Relaxed surfaces of HfGaGe (Cmcm)

Miller indices refer to the conventional cell with roughly a = 3.8 Å, b = 14.8 Å, c = 3.8 Å. A slab's termination, or an adsorbate's site, needn't be the most stable one. Unless it was free, the lattice is the bulk crystal's, which may come from another functional.

A (131) slab with C added as an adsorbate (1 C, 8 Ga, 8 Ge and 8 Hf atoms), relaxed in RPBE with the first 12 atoms held:
25
Lattice="5.4587 0 0 1.3395 8.5025 0 0 0 22.3927" pbc="T T F"
Ge 3.524 6.488 6.047
Ge 2.173 4.19 6.147
Ga 0.865 0.742 6.359
Ga 3.696 1.016 6.397
Hf 4.86 3.784 6.457
Hf 6.226 6.689 6.6
Hf 2.05 2.32 8.505
Ga 4.696 8.074 8.675
Ge 4.786 2.579 8.849
Ge 6.14 5.038 8.76
Hf 3.375 5.461 8.779
Ga 1.985 8.156 8.798
Ge 3.494 3.875 11.048
Hf 4.831 0.983 11.113
Ga 2.068 6.832 11.092
Ge 2.098 1.556 11.168
Hf 0.762 4.182 11.349
Ga 4.793 6.896 11.328
Hf 1.485 0.022 13.324
C 5.219 1.336 13.351
Hf 3.508 2.709 13.491
Ga 2.087 5.703 13.549
Ga 4.755 5.245 13.698
Ge 5.482 8.196 13.937
Ge 0.786 2.92 14.241

A (131) slab with C added as an adsorbate (1 C, 8 Ga, 8 Ge and 8 Hf atoms), relaxed in RPBE with the first 12 atoms held:
25
Lattice="5.4587 0 0 1.3395 8.5025 0 0 0 22.3927" pbc="T T F"
Ge 3.524 6.488 6.047
Ge 2.173 4.19 6.147
Ga 0.865 0.742 6.359
Ga 3.696 1.016 6.397
Hf 4.86 3.784 6.457
Hf 6.226 6.689 6.6
Hf 2.05 2.32 8.505
Ga 4.696 8.074 8.675
Ge 4.786 2.579 8.849
Ge 6.14 5.038 8.76
Hf 3.375 5.461 8.779
Ga 1.985 8.156 8.798
Ge 3.539 3.826 11.003
Hf 4.823 1.056 11.145
Ge 2.069 1.426 11.119
Ga 2.174 6.857 11.143
Hf 0.818 4.101 11.321
Ga 4.923 6.845 11.425
Hf 3.15 8.43 13.35
Hf 3.02 2.869 13.48
C 1.248 4.2 13.621
Ga 4.86 5.186 13.628
Ga 2.346 5.854 13.935
Ge 5.811 8.402 13.871
Ge 5.744 2.315 14.011

A (131) slab (8 Ga, 8 Ge and 8 Hf atoms), relaxed in RPBE with the first 12 atoms held:
24
Lattice="5.4587 0 0 1.3395 8.5025 0 0 0 22.3927" pbc="T T F"
Ge 3.524 6.488 6.047
Ge 2.173 4.19 6.147
Ga 0.865 0.742 6.359
Ga 3.696 1.016 6.397
Hf 4.86 3.784 6.457
Hf 6.226 6.689 6.6
Hf 2.05 2.32 8.505
Ga 4.696 8.074 8.675
Ge 4.786 2.579 8.849
Ge 6.14 5.038 8.76
Hf 3.375 5.461 8.779
Ga 1.985 8.156 8.798
Ge 3.499 3.921 11.045
Hf 4.911 1.038 11.125
Ge 2.146 1.459 11.137
Ga 2.175 6.839 11.099
Ga 4.928 6.93 11.229
Hf 0.772 4.172 11.384
Hf 3.4 8.312 13.303
Hf 3.42 2.72 13.44
Ga 4.606 5.474 13.508
Ga 1.98 5.726 13.538
Ge 0.65 2.317 13.766
Ge 4.763 0.012 13.859
